Relaxed structures from a DFT study of the midpoint of the slip by 1/6[11-2] on (111) in Ir (Fm-3m)

They can include metastable forms and reference structures, such as a clean host or a free molecule. Learned potentials proposed many of the starting structures, and made any amorphous part.

The alloy (Ir72), relaxed in r2SCAN with the slip held at 50% of its length:
72
Lattice="8.1569 -4.7094 0 0 9.4188 0 -0.6797 0.3925 13.3886" pbc="T T T"
Ir 6.118 -3.532 1.278
Ir 2.039 -1.177 1.278
Ir 4.758 -1.177 1.278
Ir 7.477 -1.177 1.278
Ir 0.68 1.177 1.278
Ir 3.399 1.177 1.278
Ir 6.118 1.177 1.278
Ir 2.039 3.532 1.278
Ir 4.758 3.532 1.278
Ir 7.477 3.532 1.278
Ir 0.68 5.887 1.278
Ir 3.399 5.887 1.278
Ir 4.758 -2.747 3.483
Ir 7.477 -2.747 3.483
Ir 0.68 -0.392 3.483
Ir 3.399 -0.392 3.483
Ir 6.118 -0.392 3.483
Ir 2.039 1.962 3.483
Ir 4.758 1.962 3.483
Ir 7.477 1.962 3.483
Ir 0.68 4.317 3.483
Ir 3.399 4.317 3.483
Ir 6.118 4.317 3.483
Ir 2.039 6.672 3.483
Ir 7.477 -4.317 5.7
Ir 3.399 -1.962 5.7
Ir 6.118 -1.962 5.7
Ir 2.039 0.392 5.7
Ir 4.758 0.392 5.7
Ir 7.477 0.392 5.7
Ir 0.68 2.747 5.7
Ir 3.399 2.747 5.7
Ir 6.118 2.747 5.7
Ir 2.039 5.102 5.7
Ir 4.758 5.102 5.7
Ir 0.68 7.457 5.7
Ir 6.118 -3.532 7.92
Ir 2.039 -1.177 7.92
Ir 4.758 -1.177 7.92
Ir 7.477 -1.177 7.92
Ir 0.68 1.177 7.92
Ir 3.399 1.177 7.92
Ir 6.118 1.177 7.92
Ir 2.039 3.532 7.92
Ir 4.758 3.532 7.92
Ir 7.477 3.532 7.92
Ir 0.68 5.887 7.92
Ir 3.399 5.887 7.92
Ir 4.758 -2.747 10.137
Ir 7.477 -2.747 10.137
Ir 0.68 -0.392 10.137
Ir 3.399 -0.392 10.137
Ir 6.118 -0.392 10.137
Ir 2.039 1.962 10.137
Ir 4.758 1.962 10.137
Ir 7.477 1.962 10.137
Ir 0.68 4.317 10.137
Ir 3.399 4.317 10.137
Ir 6.118 4.317 10.137
Ir 2.039 6.672 10.137
Ir 7.477 -4.317 12.343
Ir 3.399 -1.962 12.343
Ir 6.118 -1.962 12.343
Ir 2.039 0.392 12.343
Ir 4.758 0.392 12.343
Ir 7.477 0.392 12.343
Ir 0.68 2.747 12.343
Ir 3.399 2.747 12.343
Ir 6.118 2.747 12.343
Ir 2.039 5.102 12.343
Ir 4.758 5.102 12.343
Ir 0.68 7.457 12.343
